Relaxed surfaces of Ti4ZnGa11 (P4mm)

Miller indices refer to the conventional cell with roughly a = 3.9 Å, c = 16.8 Å. A slab's termination, or an adsorbate's site, needn't be the most stable one. Unless it was free, the lattice is the bulk crystal's, which may come from another functional.

A (114) slab with H added as an adsorbate (88 Ga, 1 H, 32 Ti and 8 Zn atoms), relaxed in r2SCAN with the first 64 atoms held:
129
Lattice="10.844 0 0 0 19.8747 0 0 0 21.6646" pbc="T T F"
Ga 1.371 1.836 5.92
Ga 4.051 1.836 5.92
Ga 6.793 1.836 5.92
Ga 9.473 1.836 5.92
Ga 0 4.307 5.93
Ga 5.422 4.307 5.93
Ga 0 9.32 5.948
Ga 5.422 9.32 5.948
Ga 1.349 11.83 5.859
Ga 4.073 11.83 5.859
Ga 6.771 11.83 5.859
Ga 9.495 11.83 5.859
Ga 2.711 14.298 5.915
Ga 8.133 14.298 5.915
Zn 2.711 19.162 5.999
Zn 8.133 19.162 5.999
Ga 1.399 6.851 6.23
Ga 4.023 6.851 6.23
Ga 6.821 6.851 6.23
Ga 9.445 6.851 6.23
Ga 1.338 16.841 6.151
Ga 4.084 16.841 6.151
Ga 6.76 16.841 6.151
Ga 9.506 16.841 6.151
Ti 0 19.407 6.204
Ti 5.422 19.407 6.204
Ti 2.711 9.495 6.265
Ti 8.133 9.495 6.265
Ti 2.711 4.251 6.384
Ti 8.133 4.251 6.384
Ti 0 14.225 6.353
Ti 5.422 14.225 6.353
Zn 0 0.973 8.424
Zn 5.422 0.973 8.424
Ti 2.711 1.053 8.372
Ti 8.133 1.053 8.372
Ga 2.711 10.918 8.419
Ga 8.133 10.918 8.419
Ti 0 10.98 8.379
Ti 5.422 10.98 8.379
Ga 1.355 13.385 8.43
Ga 4.066 13.385 8.43
Ga 6.777 13.385 8.43
Ga 9.488 13.385 8.43
Ga 0 15.914 8.401
Ga 5.422 15.914 8.401
Ga 1.355 18.415 8.39
Ga 4.066 18.415 8.39
Ga 6.777 18.415 8.39
Ga 9.488 18.415 8.39
Ga 1.355 3.381 8.474
Ga 4.066 3.381 8.474
Ga 6.777 3.381 8.474
Ga 9.488 3.381 8.474
Ti 0 5.793 8.521
Ti 5.422 5.793 8.521
Ga 2.711 5.853 8.481
Ga 8.133 5.853 8.481
Ga 1.355 8.384 8.451
Ga 4.066 8.384 8.451
Ga 6.777 8.384 8.451
Ga 9.488 8.384 8.451
Ti 2.711 15.76 8.501
Ti 8.133 15.76 8.501
Ga 9.473 0.039 10.645
Ti 5.417 2.579 10.647
Ti 10.836 2.579 10.638
Ti 2.713 12.477 10.591
Ti 8.137 12.48 10.588
Ga 1.342 0.024 10.675
Ga 4.057 0.014 10.676
Ga 6.763 0.013 10.684
Zn 2.705 2.473 10.684
Zn 8.124 2.482 10.68
Ga 1.368 9.844 10.716
Ga 4.063 9.841 10.711
Ga 6.79 9.843 10.715
Ga 9.484 9.844 10.716
Ga 0.003 12.368 10.671
Ga 5.427 12.367 10.67
Ga 1.381 14.896 10.732
Ga 2.726 17.328 10.704
Ga 8.153 17.313 10.707
Ga 1.334 4.929 10.812
Ga 4.084 4.929 10.811
Ga 6.755 4.931 10.808
Ga 9.508 4.932 10.809
Ga 0.002 7.286 10.796
Ti 2.713 7.308 10.796
Ga 5.424 7.284 10.797
Ti 8.134 7.309 10.796
Ga 4.047 14.91 10.768
Ga 6.812 14.909 10.761
Ga 9.473 14.914 10.772
Ti 0.027 17.297 10.805
Ti 5.441 17.284 10.771
Ti 2.711 4.082 12.848
Ti 8.131 4.09 12.844
Ti 0.022 14.001 12.791
Ti 5.444 13.994 12.786
Ga 1.407 1.626 12.921
Ga 4.009 1.582 12.92
Ga 6.821 1.591 12.92
Ga 9.421 1.616 12.916
Ti 0.004 8.785 12.908
Ti 5.425 8.783 12.908
Ga 1.328 11.393 12.917
Ga 4.116 11.384 12.918
Ga 6.758 11.399 12.911
Ga 9.532 11.403 12.914
Ti 2.65 18.68 12.919
Ti 8.135 18.742 12.852
Ga 5.408 19.031 13.105
Ga 10.819 19.139 13.065
Ga 2.715 8.885 13.248
Ga 8.137 8.889 13.246
Ga 2.749 13.884 13.246
Ga 8.153 13.938 13.24
Ga 1.392 16.31 13.242
Zn 5.423 4.022 13.264
Zn 10.841 4.022 13.27
Ga 4.108 16.376 13.263
Ga 6.781 16.407 13.277
Ga 9.517 16.42 13.28
Ga 1.345 6.401 13.371
Ga 4.08 6.399 13.373
Ga 6.767 6.403 13.373
Ga 9.504 6.403 13.369
H 1.361 18.013 14.073

A (114) slab with S added as an adsorbate (88 Ga, 1 S, 32 Ti and 8 Zn atoms), relaxed in r2SCAN with the first 64 atoms held:
129
Lattice="10.844 0 0 0 19.8747 0 0 0 21.6646" pbc="T T F"
Ga 1.339 6.378 5.833
Ga 4.083 6.378 5.833
Ga 6.761 6.378 5.833
Ga 9.505 6.378 5.833
Zn 0 4.002 5.938
Zn 5.422 4.002 5.938
Ga 2.711 8.878 5.93
Ga 8.133 8.878 5.93
Ga 2.711 13.962 5.947
Ga 8.133 13.962 5.947
Ga 1.349 16.413 5.906
Ga 4.073 16.413 5.906
Ga 6.771 16.413 5.906
Ga 9.495 16.413 5.906
Ga 0 19.02 6.057
Ga 5.422 19.02 6.057
Ga 1.41 1.561 6.239
Ga 4.012 1.561 6.239
Ga 6.832 1.561 6.239
Ga 9.434 1.561 6.239
Ga 1.315 11.387 6.228
Ga 4.107 11.387 6.228
Ga 6.737 11.387 6.228
Ga 9.529 11.387 6.228
Ti 2.711 4.074 6.343
Ti 8.133 4.074 6.343
Ti 0 8.766 6.26
Ti 5.422 8.766 6.26
Ti 2.711 18.748 6.304
Ti 8.133 18.748 6.304
Ti 0 14.025 6.385
Ti 5.422 14.025 6.385
Ga 1.355 4.86 8.419
Ga 4.066 4.86 8.419
Ga 6.777 4.86 8.419
Ga 9.488 4.86 8.419
Ga 0 7.332 8.411
Ti 2.711 7.272 8.372
Ga 5.422 7.332 8.411
Ti 8.133 7.272 8.372
Ga 1.355 9.864 8.442
Ga 4.066 9.864 8.442
Ga 6.777 9.864 8.442
Ga 9.488 9.864 8.442
Ti 0 17.239 8.391
Ti 5.422 17.239 8.391
Ga 1.355 0.02 8.503
Ga 4.066 0.02 8.503
Ga 6.777 0.02 8.503
Ga 9.488 0.02 8.503
Ti 0 2.532 8.521
Zn 2.711 2.452 8.469
Ti 5.422 2.532 8.521
Zn 8.133 2.452 8.469
Ga 0 12.397 8.474
Ga 5.422 12.397 8.474
Ti 2.711 12.459 8.514
Ti 8.133 12.459 8.514
Ga 1.355 14.864 8.462
Ga 4.066 14.864 8.462
Ga 6.777 14.864 8.462
Ga 9.488 14.864 8.462
Ga 2.711 17.393 8.492
Ga 8.133 17.393 8.492
Ti 0 5.786 10.592
Ti 5.422 5.774 10.585
Ga 2.714 5.894 10.648
Ga 8.13 5.894 10.648
Ti 2.714 15.729 10.606
Ti 8.13 15.729 10.606
Ga 1.337 3.355 10.73
Ga 9.507 3.355 10.73
Ga 1.349 8.417 10.706
Ga 4.072 8.416 10.706
Ga 6.772 8.416 10.706
Ga 9.495 8.417 10.706
Ga 0 15.871 10.72
Ga 5.422 15.875 10.722
Ga 1.338 18.362 10.731
Ga 4.086 18.363 10.744
Ga 6.758 18.363 10.744
Ga 9.506 18.362 10.731
Zn 0 0.997 10.818
Zn 5.422 0.997 10.77
Ga 4.089 3.331 10.762
Ga 6.755 3.331 10.762
Ti 5.422 10.95 10.786
Ti 0 10.951 10.787
Ga 2.711 10.965 10.784
Ga 8.133 10.965 10.784
Ga 1.378 13.321 10.795
Ga 4.045 13.321 10.795
Ga 6.799 13.321 10.795
Ga 9.466 13.321 10.795
Ti 2.695 0.983 11.006
Ti 8.149 0.983 11.006
Ti 2.717 4.327 12.778
Ti 8.127 4.327 12.778
Ti 0 14.209 12.83
Ti 5.422 14.207 12.827
Ga 1.397 6.869 12.91
Ga 4.029 6.856 12.909
Ga 6.815 6.856 12.909
Ga 9.447 6.869 12.91
Ti 2.711 9.49 12.905
Ti 8.133 9.49 12.905
Ti 5.422 19.413 12.931
Ga 1.315 16.721 13.008
Ga 4.106 16.724 13.02
Ga 6.738 16.724 13.02
Ga 9.529 16.721 13.008
Zn 2.713 18.909 13.046
Zn 8.131 18.909 13.046
Ti 0 19.398 13.01
Ga 0 4.397 13.212
Ga 0 9.322 13.23
Ga 5.422 9.31 13.226
Ga 4.112 1.894 13.293
Ga 6.732 1.894 13.293
Ga 1.515 1.997 13.291
Ga 9.329 1.997 13.291
Ga 5.422 4.375 13.253
Ga 1.346 11.811 13.349
Ga 4.076 11.808 13.345
Ga 6.768 11.808 13.345
Ga 9.498 11.811 13.349
Ga 2.712 14.28 13.27
Ga 8.132 14.28 13.27
S 0 0.972 14.823

A (114) slab with S added as an adsorbate (88 Ga, 1 S, 32 Ti and 8 Zn atoms), relaxed in r2SCAN with the first 64 atoms held:
129
Lattice="10.844 0 0 0 19.8747 0 0 0 21.6646" pbc="T T F"
Ga 1.339 6.378 5.833
Ga 4.083 6.378 5.833
Ga 6.761 6.378 5.833
Ga 9.505 6.378 5.833
Zn 0 4.002 5.938
Zn 5.422 4.002 5.938
Ga 2.711 8.878 5.93
Ga 8.133 8.878 5.93
Ga 2.711 13.962 5.947
Ga 8.133 13.962 5.947
Ga 1.349 16.413 5.906
Ga 4.073 16.413 5.906
Ga 6.771 16.413 5.906
Ga 9.495 16.413 5.906
Ga 0 19.02 6.057
Ga 5.422 19.02 6.057
Ga 1.41 1.561 6.239
Ga 4.012 1.561 6.239
Ga 6.832 1.561 6.239
Ga 9.434 1.561 6.239
Ga 1.315 11.387 6.228
Ga 4.107 11.387 6.228
Ga 6.737 11.387 6.228
Ga 9.529 11.387 6.228
Ti 2.711 4.074 6.343
Ti 8.133 4.074 6.343
Ti 0 8.766 6.26
Ti 5.422 8.766 6.26
Ti 2.711 18.748 6.304
Ti 8.133 18.748 6.304
Ti 0 14.025 6.385
Ti 5.422 14.025 6.385
Ga 1.355 4.86 8.419
Ga 4.066 4.86 8.419
Ga 6.777 4.86 8.419
Ga 9.488 4.86 8.419
Ga 0 7.332 8.411
Ti 2.711 7.272 8.372
Ga 5.422 7.332 8.411
Ti 8.133 7.272 8.372
Ga 1.355 9.864 8.442
Ga 4.066 9.864 8.442
Ga 6.777 9.864 8.442
Ga 9.488 9.864 8.442
Ti 0 17.239 8.391
Ti 5.422 17.239 8.391
Ga 1.355 0.02 8.503
Ga 4.066 0.02 8.503
Ga 6.777 0.02 8.503
Ga 9.488 0.02 8.503
Ti 0 2.532 8.521
Zn 2.711 2.452 8.469
Ti 5.422 2.532 8.521
Zn 8.133 2.452 8.469
Ga 0 12.397 8.474
Ga 5.422 12.397 8.474
Ti 2.711 12.459 8.514
Ti 8.133 12.459 8.514
Ga 1.355 14.864 8.462
Ga 4.066 14.864 8.462
Ga 6.777 14.864 8.462
Ga 9.488 14.864 8.462
Ga 2.711 17.393 8.492
Ga 8.133 17.393 8.492
Ti 0.001 5.773 10.584
Ti 5.423 5.776 10.587
Ga 2.71 5.879 10.648
Ga 8.134 5.871 10.647
Ti 8.121 15.713 10.594
Ti 2.704 15.756 10.649
Zn 10.828 0.938 10.707
Ga 1.333 3.339 10.749
Ga 1.348 8.409 10.705
Ga 4.072 8.413 10.704
Ga 6.768 8.407 10.704
Ga 9.493 8.408 10.703
Ga 5.412 15.886 10.731
Ga 10.828 15.863 10.704
Ga 6.781 18.352 10.737
Zn 5.411 0.999 10.773
Ga 4.096 3.335 10.763
Ga 6.757 3.338 10.753
Ga 9.518 3.324 10.761
Ti 10.842 10.945 10.785
Ga 2.709 10.96 10.784
Ti 5.416 10.951 10.788
Ga 8.128 10.952 10.78
Ga 1.379 13.323 10.797
Ga 4.038 13.329 10.794
Ga 6.789 13.318 10.795
Ga 9.455 13.306 10.781
Ga 4.087 18.402 10.759
Ga 9.522 18.352 10.762
Ti 2.693 0.997 10.943
Ga 1.376 18.356 10.852
Ti 8.117 0.976 10.994
Ti 2.719 4.315 12.783
Ti 8.136 4.305 12.783
Ti 5.41 14.203 12.829
Ti 10.817 14.172 12.824
Ga 1.396 6.849 12.908
Ga 4.029 6.848 12.901
Ga 6.818 6.849 12.901
Ga 9.446 6.849 12.898
Ti 2.707 9.474 12.904
Ti 8.127 9.473 12.904
Ti 5.505 19.416 12.935
Ga 9.477 16.611 13.008
Ga 6.751 16.735 13.011
Ga 4.125 16.868 12.98
Ti 0.088 19.48 12.998
Ga 1.299 16.544 13.07
Zn 8.207 18.902 13.056
Ga 1.373 1.997 13.214
Ga 5.418 9.298 13.226
Ga 10.838 9.298 13.222
Ga 4.09 1.892 13.335
Ga 6.784 1.929 13.263
Ga 9.496 1.928 13.279
Ga 0 4.392 13.267
Ga 5.427 4.372 13.262
Ga 1.337 11.787 13.335
Ga 4.078 11.776 13.347
Ga 6.756 11.792 13.344
Ga 9.487 11.784 13.34
Ga 2.72 14.215 13.295
Ga 8.107 14.232 13.266
Zn 2.922 19.351 13.377
S 1.251 18.342 14.652

A (114) slab with S added as an adsorbate (88 Ga, 1 S, 32 Ti and 8 Zn atoms), relaxed in r2SCAN with the first 64 atoms held:
129
Lattice="10.844 0 0 0 19.8747 0 0 0 21.6646" pbc="T T F"
Ga 1.371 1.836 5.92
Ga 4.051 1.836 5.92
Ga 6.793 1.836 5.92
Ga 9.473 1.836 5.92
Ga 0 4.307 5.93
Ga 5.422 4.307 5.93
Ga 0 9.32 5.948
Ga 5.422 9.32 5.948
Ga 1.349 11.83 5.859
Ga 4.073 11.83 5.859
Ga 6.771 11.83 5.859
Ga 9.495 11.83 5.859
Ga 2.711 14.298 5.915
Ga 8.133 14.298 5.915
Zn 2.711 19.162 5.999
Zn 8.133 19.162 5.999
Ga 1.399 6.851 6.23
Ga 4.023 6.851 6.23
Ga 6.821 6.851 6.23
Ga 9.445 6.851 6.23
Ga 1.338 16.841 6.151
Ga 4.084 16.841 6.151
Ga 6.76 16.841 6.151
Ga 9.506 16.841 6.151
Ti 0 19.407 6.204
Ti 5.422 19.407 6.204
Ti 2.711 9.495 6.265
Ti 8.133 9.495 6.265
Ti 2.711 4.251 6.384
Ti 8.133 4.251 6.384
Ti 0 14.225 6.353
Ti 5.422 14.225 6.353
Zn 0 0.973 8.424
Zn 5.422 0.973 8.424
Ti 2.711 1.053 8.372
Ti 8.133 1.053 8.372
Ga 2.711 10.918 8.419
Ga 8.133 10.918 8.419
Ti 0 10.98 8.379
Ti 5.422 10.98 8.379
Ga 1.355 13.385 8.43
Ga 4.066 13.385 8.43
Ga 6.777 13.385 8.43
Ga 9.488 13.385 8.43
Ga 0 15.914 8.401
Ga 5.422 15.914 8.401
Ga 1.355 18.415 8.39
Ga 4.066 18.415 8.39
Ga 6.777 18.415 8.39
Ga 9.488 18.415 8.39
Ga 1.355 3.381 8.474
Ga 4.066 3.381 8.474
Ga 6.777 3.381 8.474
Ga 9.488 3.381 8.474
Ti 0 5.793 8.521
Ti 5.422 5.793 8.521
Ga 2.711 5.853 8.481
Ga 8.133 5.853 8.481
Ga 1.355 8.384 8.451
Ga 4.066 8.384 8.451
Ga 6.777 8.384 8.451
Ga 9.488 8.384 8.451
Ti 2.711 15.76 8.501
Ti 8.133 15.76 8.501
Ti 2.715 12.481 10.588
Ti 8.136 12.487 10.589
Ga 4.069 19.845 10.614
Ga 1.351 0.015 10.674
Ga 6.761 0.01 10.681
Ga 9.484 0.012 10.669
Zn 2.696 2.484 10.678
Zn 8.121 2.469 10.688
Ti 5.405 2.585 10.697
Ti 10.838 2.574 10.652
Ga 9.496 9.845 10.704
Ga 1.368 9.856 10.711
Ga 4.07 9.854 10.711
Ga 6.797 9.862 10.714
Ga 0 12.381 10.664
Ga 5.427 12.377 10.668
Ga 2.711 17.304 10.715
Ga 8.134 17.308 10.712
Ga 1.345 4.907 10.775
Ga 4.11 4.928 10.835
Ga 6.768 4.939 10.814
Ga 9.521 4.935 10.797
Ga 0.016 7.285 10.789
Ga 5.452 7.314 10.766
Ti 8.158 7.322 10.784
Ga 1.379 14.914 10.764
Ga 4.043 14.911 10.768
Ga 6.802 14.914 10.764
Ga 9.465 14.916 10.766
Ti 5.423 17.283 10.763
Ti 10.843 17.294 10.773
Ti 2.739 7.276 10.895
Ga 4.009 1.384 12.802
Ti 8.171 4.092 12.838
Ti 0.001 14.012 12.791
Ti 5.426 14.007 12.792
Ga 6.848 1.524 12.935
Ga 1.415 1.569 12.925
Ga 9.444 1.573 12.92
Ti 2.736 4.09 12.904
Ti 0.007 8.802 12.897
Ti 5.464 8.817 12.898
Ga 4.134 11.44 12.927
Ga 6.766 11.432 12.915
Ga 9.53 11.401 12.906
Ga 1.315 11.466 12.913
Ti 2.716 18.737 12.86
Ti 8.13 18.742 12.859
Ga 0.001 19.024 13.12
Ga 1.276 6.433 13.228
Ga 8.164 8.92 13.246
Ga 2.711 9.063 13.243
Ga 2.716 13.941 13.246
Ga 8.138 13.938 13.244
Ga 5.436 18.926 13.166
Zn 5.619 3.869 13.335
Zn 0.016 4.014 13.25
Ga 6.816 6.425 13.305
Ga 1.351 16.41 13.283
Ga 4.081 16.41 13.299
Ga 6.774 16.404 13.294
Ga 9.502 16.416 13.286
Ga 9.503 6.419 13.379
Ga 4.09 6.655 13.394
S 3.954 4.7 14.759

A (001) slab (11 Ga, 4 Ti and 1 Zn atoms), relaxed in r2SCAN with the first 7 atoms held:
16
Lattice="3.8339 0 0 0 3.8339 0 0 0 29.2178" pbc="T T F"
Ga 1.917 0 11.552
Ga 0 1.917 11.552
Ti 0 0 13.503
Ga 1.917 1.917 13.687
Ga 1.917 0 15.79
Ga 0 1.917 15.79
Zn 0 0 17.809
Ga 1.917 0 7.368
Ga 0 1.917 7.368
Ga 1.917 1.917 9.436
Ti 0 0 9.628
Ti 1.917 1.917 17.893
Ga 1.917 0 19.8
Ga 0 1.917 19.8
Ti 1.917 1.917 21.649
Ga 0 0 22.024

A (114) slab (55 Ga, 20 Ti and 5 Zn atoms), relaxed in r2SCAN with the first 16 atoms held:
80
Lattice="5.422 0 0 0 19.8747 0 0 0 23.9365" pbc="T T F"
Ga 1.355 3.381 11.941
Ga 4.066 3.381 11.941
Ti 0 5.793 11.894
Ga 2.711 5.853 11.933
Ti 2.711 15.76 11.913
Zn 0 0.973 11.991
Ti 2.711 1.053 12.043
Ga 1.355 8.384 11.964
Ga 4.066 8.384 11.964
Ga 2.711 10.918 11.996
Ti 0 10.98 12.036
Ga 1.355 13.385 11.984
Ga 4.066 13.385 11.984
Ga 0 15.914 12.014
Ga 1.355 18.415 12.025
Ga 4.066 18.415 12.025
Zn 0 4.013 7.14
Ga 1.344 6.4 7.062
Ga 4.078 6.4 7.062
Ga 2.711 13.918 7.148
Ga 2.711 8.891 7.181
Ga 1.346 16.423 7.151
Ga 4.076 16.423 7.151
Ga 0 19.018 7.299
Ga 1.406 1.575 7.516
Ga 4.016 1.575 7.516
Ti 0 8.793 7.51
Ga 1.325 11.404 7.512
Ga 4.097 11.404 7.512
Ti 2.711 4.073 7.576
Ti 0 14.009 7.618
Ti 2.711 18.761 7.569
Ga 1.337 4.934 9.597
Ga 4.085 4.934 9.597
Ga 0 7.285 9.612
Ga 1.381 14.914 9.638
Ga 4.041 14.914 9.638
Zn 2.711 2.485 9.748
Ti 2.711 7.312 9.659
Ga 1.36 9.838 9.706
Ga 4.062 9.838 9.706
Ga 0 12.395 9.741
Ti 0 17.295 9.674
Ga 2.711 17.316 9.707
Ga 1.35 0.011 9.757
Ga 4.072 0.011 9.757
Ti 0 2.586 9.763
Ti 2.711 12.482 9.835
Ti 2.711 4.29 14.101
Ti 0 14.259 14.128
Ga 0 4.375 14.186
Ga 1.357 6.932 14.222
Ga 4.065 6.932 14.222
Ga 1.382 1.852 14.284
Ga 4.04 1.852 14.284
Ga 0 9.489 14.311
Ti 2.711 9.469 14.27
Ga 1.335 11.853 14.328
Ga 4.087 11.853 14.328
Ga 2.711 14.405 14.252
Ga 1.363 16.909 14.268
Ga 4.059 16.909 14.268
Zn 2.711 19.39 14.294
Ti 0 19.378 14.412
Ti 0 2.789 16.313
Ga 1.321 5.358 16.426
Ga 4.101 5.358 16.426
Ti 0 7.996 16.42
Ti 2.711 12.754 16.355
Ga 1.381 15.324 16.519
Ga 4.041 15.324 16.519
Ti 2.711 17.909 16.453
Ga 2.711 7.837 16.736
Zn 0 17.591 16.677
Ga 1.344 0.363 16.796
Ga 4.078 0.363 16.796
Ga 2.711 2.864 16.798
Ga 1.36 10.34 16.836
Ga 4.062 10.34 16.836
Ga 0 12.85 16.813

A (113) slab (55 Ga, 20 Ti and 5 Zn atoms), relaxed in r2SCAN with the first 28 atoms held:
80
Lattice="5.422 0 0 2.711 18.5353 0 0 0 26.6655" pbc="T T F"
Ga 1.355 8.582 11.331
Ga 4.066 8.582 11.331
Zn 2.711 6.198 11.675
Ti 5.422 6.283 11.717
Ga 1.355 3.788 12.007
Ga 4.066 3.788 12.007
Ti 5.422 1.139 12.222
Ga 2.711 1.304 12.303
Ga 4.066 17.326 12.584
Ga 6.777 17.326 12.584
Ga 2.711 14.879 12.897
Ti 5.422 14.945 12.93
Ga 4.066 12.361 13.176
Ga 6.777 12.361 13.176
Ti 5.422 9.78 13.425
Ga 2.711 9.845 13.456
Ga 1.355 7.392 13.767
Ga 4.066 7.392 13.767
Zn 5.422 5.008 14.111
Ti 2.711 5.094 14.153
Ga 1.355 2.599 14.443
Ga 4.066 2.599 14.443
Ga 5.422 0.115 14.739
Ti 5.422 18.485 14.658
Ga 4.066 16.136 15.02
Ga 6.777 16.136 15.02
Ga 5.422 13.689 15.334
Ti 2.711 13.756 15.366
Ga 2.711 3.626 7.368
Ga 1.366 1.121 7.497
Ga 4.056 1.121 7.497
Ti 5.422 3.448 7.585
Ga 2.711 17.192 7.743
Ti 5.422 17.346 8.205
Ga 2.711 12.269 8.363
Ga 4.1 14.773 8.398
Ga 6.744 14.773 8.398
Ga 4.072 9.81 8.564
Ga 6.772 9.81 8.564
Ti 5.422 12.205 8.706
Zn 5.422 7.53 9.012
Ti 2.711 7.583 9.346
Ga 1.349 5.108 9.358
Ga 4.073 5.108 9.358
Ti 2.711 2.316 9.897
Ga 5.422 2.485 9.938
Ga 4.035 18.525 10.09
Ga 6.809 18.525 10.09
Ga 5.422 16.038 10.498
Ti 2.711 16.138 10.559
Ga 4.064 13.502 10.762
Ga 6.78 13.502 10.762
Ga 5.422 10.93 10.966
Ti 2.711 10.979 11.032
Ga 4.056 11.192 15.593
Ga 6.788 11.192 15.593
Ti 2.711 8.562 15.802
Ga 5.422 8.669 15.866
Ga 1.38 6.187 16.274
Ga 4.042 6.187 16.274
Zn 2.711 3.913 16.598
Ti 5.422 3.909 16.608
Ga 1.379 1.452 16.764
Ga 4.043 1.452 16.764
Ti 2.711 17.207 17.101
Ga 5.422 17.155 17.452
Ti 5.422 12.471 17.645
Ga 4.059 14.816 17.741
Ga 6.785 14.816 17.741
Ga 4.102 9.905 17.972
Ga 6.742 9.905 17.972
Ga 2.711 12.367 18.002
Ti 5.422 7.364 18.177
Ga 2.711 7.492 18.65
Ti 2.711 2.673 18.88
Ga 1.343 5.02 18.949
Ga 4.079 5.02 18.949
Ga 1.319 0.341 19.077
Ga 4.103 0.341 19.077
Zn 5.422 2.669 19.247

A (112) slab (44 Ga, 16 Ti and 4 Zn atoms), relaxed in r2SCAN with the first 24 atoms held:
64
Lattice="5.422 0 0 0 17.516 0 0 0 25.0227" pbc="T T F"
Ga 1.355 0.608 10.613
Ga 4.066 0.608 10.613
Ga 1.355 9.291 10.588
Ga 4.066 9.291 10.588
Zn 2.711 6.978 11.261
Ti 0 7.069 11.29
Ga 2.711 15.745 11.263
Ti 0 15.815 11.286
Ga 1.355 4.638 11.924
Ga 4.066 4.638 11.924
Ga 1.355 13.29 11.89
Ga 4.066 13.29 11.89
Ti 0 2.044 12.506
Ti 0 10.769 12.495
Ga 2.711 10.837 12.517
Ga 2.711 2.219 12.563
Ga 1.355 8.452 13.166
Ga 4.066 8.452 13.166
Ga 1.355 17.285 13.19
Ga 4.066 17.285 13.19
Zn 0 6.139 13.838
Ga 0 14.905 13.841
Ti 2.711 6.23 13.868
Ti 2.711 14.976 13.864
Ga 2.711 3.811 7.315
Ti 0 3.683 7.596
Ga 1.369 1.386 7.832
Ga 4.053 1.386 7.832
Ga 1.366 9.968 7.963
Ga 4.056 9.968 7.963
Zn 0 7.777 8.421
Ga 0 16.541 8.411
Ti 2.711 7.876 8.795
Ti 2.711 16.722 8.836
Ga 1.357 5.499 9.168
Ga 4.065 5.499 9.168
Ga 0 11.818 9.335
Ga 1.391 14.19 9.353
Ga 4.031 14.19 9.353
Ti 2.711 11.603 9.942
Ti 2.711 2.878 10.04
Ga 0 2.993 10.044
Ga 1.328 3.794 14.393
Ga 4.094 3.794 14.393
Ga 1.378 12.475 14.441
Ga 4.044 12.475 14.441
Ti 2.711 9.884 14.98
Ga 0 10.005 15.025
Ti 2.711 1.093 15.118
Ga 0 1.087 15.439
Ga 1.383 7.553 15.98
Ga 4.039 7.553 15.98
Ga 1.373 16.347 16.086
Ga 4.049 16.347 16.086
Ti 0 14.034 16.291
Ti 0 5.267 16.367
Zn 2.711 5.259 16.603
Ga 2.711 14.009 16.692
Ga 1.389 2.969 16.84
Ga 4.033 2.969 16.84
Ga 1.322 11.589 16.937
Ga 4.1 11.589 16.937
Ti 0 9.262 17.48
Ga 2.711 9.378 17.891
